Relaxed surfaces of Pr2Zr2O7 (Fd-3m)

Miller indices refer to the conventional cell with roughly a = 10.8 Å. A slab's termination, or an adsorbate's site, needn't be the most stable one. Unless it was free, the lattice is the bulk crystal's, which may come from another functional.

A (110) slab with H added as an adsorbate (1 H, 28 O, 8 Pr and 8 Zr atoms, net moment 0.6 μB), relaxed in r2SCAN with the first 28 atoms held:
45
Lattice="7.6113 0 0 0 10.764 0 0 0 23.1713" pbc="T T F"
Zr 5.708 2.733 6.703
O 0.087 6.628 6.741
O 3.719 6.628 6.741
Pr 5.708 7.593 6.672
O 4.255 3.814 7.023
O 7.162 3.814 7.023
O 5.708 1.534 8.234
O 5.708 9.333 8.167
Zr 0.085 5.447 8.296
Zr 3.721 5.447 8.296
O 1.903 1.267 8.523
O 1.903 4.689 8.644
O 5.708 6.248 8.559
O 1.903 9.048 8.566
Pr 0.104 10.655 8.772
Pr 3.701 10.655 8.772
O 4.126 4.037 10.015
O 7.291 4.037 10.015
O 0.32 6.728 10.015
O 3.485 6.728 10.015
Pr 1.903 2.691 10.336
Zr 5.708 2.691 10.336
Zr 1.903 8.073 10.336
Pr 5.708 8.073 10.336
O 4.126 1.346 10.656
O 7.291 1.346 10.656
O 0.32 9.419 10.656
O 3.485 9.419 10.656
Pr 3.886 5.296 11.91
Pr 7.502 5.293 11.915
O 5.707 10.054 12.022
O 5.687 3.644 12.139
O 5.692 6.646 12.126
O 1.926 0.846 12.202
Zr 3.885 10.74 12.289
Zr 7.533 0.054 12.381
O 1.934 7.002 12.396
O 1.874 3.917 12.502
H 4.908 2.15 13.544
O 4.142 1.57 13.702
O 0.393 9.269 13.697
O 7.446 1.419 13.808
O 3.314 9.449 13.78
Pr 1.845 2.264 14.004
Zr 1.897 8.193 13.957

A (110) slab (28 O, 8 Pr and 8 Zr atoms), relaxed in r2SCAN with the first 28 atoms held:
44
Lattice="7.6113 0 0 0 10.764 0 0 0 23.1713" pbc="T T F"
Zr 5.708 2.733 6.703
O 0.087 6.628 6.741
O 3.719 6.628 6.741
Pr 5.708 7.593 6.672
O 4.255 3.814 7.023
O 7.162 3.814 7.023
O 5.708 1.534 8.234
O 5.708 9.333 8.167
Zr 0.085 5.447 8.296
Zr 3.721 5.447 8.296
O 1.903 1.267 8.523
O 1.903 4.689 8.644
O 5.708 6.248 8.559
O 1.903 9.048 8.566
Pr 0.104 10.655 8.772
Pr 3.701 10.655 8.772
O 4.126 4.037 10.015
O 7.291 4.037 10.015
O 0.32 6.728 10.015
O 3.485 6.728 10.015
Pr 1.903 2.691 10.336
Zr 5.708 2.691 10.336
Zr 1.903 8.073 10.336
Pr 5.708 8.073 10.336
O 4.126 1.346 10.656
O 7.291 1.346 10.656
O 0.32 9.419 10.656
O 3.485 9.419 10.656
Pr 3.91 5.274 11.899
Pr 7.506 5.275 11.899
O 5.709 10.074 12.033
O 1.902 0.872 12.112
O 5.709 3.666 12.105
O 5.707 6.651 12.153
Zr 3.892 0.072 12.374
Zr 7.528 0.065 12.378
O 1.907 6.923 12.44
O 1.9 3.955 12.5
O 0.436 9.191 13.655
O 3.342 9.216 13.66
O 7.526 1.242 13.934
O 3.897 1.265 13.918
Pr 1.901 2.218 13.997
Zr 1.897 8.12 13.972

A (110) slab (28 O, 8 Pr and 8 Zr atoms), relaxed in HSE06+D4 with the first 28 atoms held:
44
Lattice="7.6113 0 0 0 10.764 0 0 0 23.1713" pbc="T T F"
Zr 5.708 2.733 6.703
O 0.087 6.628 6.741
O 3.719 6.628 6.741
Pr 5.708 7.593 6.672
O 4.255 3.814 7.023
O 7.162 3.814 7.023
O 5.708 1.534 8.234
O 5.708 9.333 8.167
Zr 0.085 5.447 8.296
Zr 3.721 5.447 8.296
O 1.903 1.267 8.523
O 1.903 4.689 8.644
O 5.708 6.248 8.559
O 1.903 9.048 8.566
Pr 0.104 10.655 8.772
Pr 3.701 10.655 8.772
O 4.126 4.037 10.015
O 7.291 4.037 10.015
O 0.32 6.728 10.015
O 3.485 6.728 10.015
Pr 1.903 2.691 10.336
Zr 5.708 2.691 10.336
Zr 1.903 8.073 10.336
Pr 5.708 8.073 10.336
O 4.126 1.346 10.656
O 7.291 1.346 10.656
O 0.32 9.419 10.656
O 3.485 9.419 10.656
Pr 3.914 5.273 11.879
Pr 7.503 5.273 11.879
O 5.708 10.086 12.007
O 1.903 0.856 12.088
O 5.708 3.675 12.083
O 5.708 6.641 12.123
Zr 3.891 0.063 12.354
Zr 7.526 0.063 12.354
O 1.903 6.927 12.419
O 1.903 3.954 12.475
O 0.453 9.202 13.621
O 3.353 9.202 13.621
O 3.881 1.246 13.894
O 7.536 1.246 13.894
Zr 1.903 8.133 13.93
Pr 1.903 2.207 13.954

A (110) slab with H added as an adsorbate (1 H, 28 O, 8 Pr and 8 Zr atoms, net moment 1 μB), relaxed in HSE06+D4 with the first 28 atoms held:
45
Lattice="7.6113 0 0 0 10.764 0 0 0 23.1713" pbc="T T F"
Zr 5.708 2.733 6.703
O 0.087 6.628 6.741
O 3.719 6.628 6.741
Pr 5.708 7.593 6.672
O 4.255 3.814 7.023
O 7.162 3.814 7.023
O 5.708 1.534 8.234
O 5.708 9.333 8.167
Zr 0.085 5.447 8.296
Zr 3.721 5.447 8.296
O 1.903 1.267 8.523
O 1.903 4.689 8.644
O 5.708 6.248 8.559
O 1.903 9.048 8.566
Pr 0.104 10.655 8.772
Pr 3.701 10.655 8.772
O 4.126 4.037 10.015
O 7.291 4.037 10.015
O 0.32 6.728 10.015
O 3.485 6.728 10.015
Pr 1.903 2.691 10.336
Zr 5.708 2.691 10.336
Zr 1.903 8.073 10.336
Pr 5.708 8.073 10.336
O 4.126 1.346 10.656
O 7.291 1.346 10.656
O 0.32 9.419 10.656
O 3.485 9.419 10.656
Pr 3.889 5.296 11.891
Pr 7.496 5.291 11.895
O 5.706 10.072 11.998
O 5.686 3.648 12.114
O 5.692 6.636 12.095
O 1.928 0.841 12.177
Zr 3.886 10.742 12.271
Zr 7.535 0.052 12.36
O 1.939 7.021 12.376
O 1.872 3.919 12.466
H 4.891 2.149 13.528
O 4.126 1.571 13.674
O 0.404 9.274 13.664
O 3.312 9.451 13.745
O 7.457 1.416 13.771
Zr 1.9 8.207 13.931
Pr 1.84 2.265 13.962
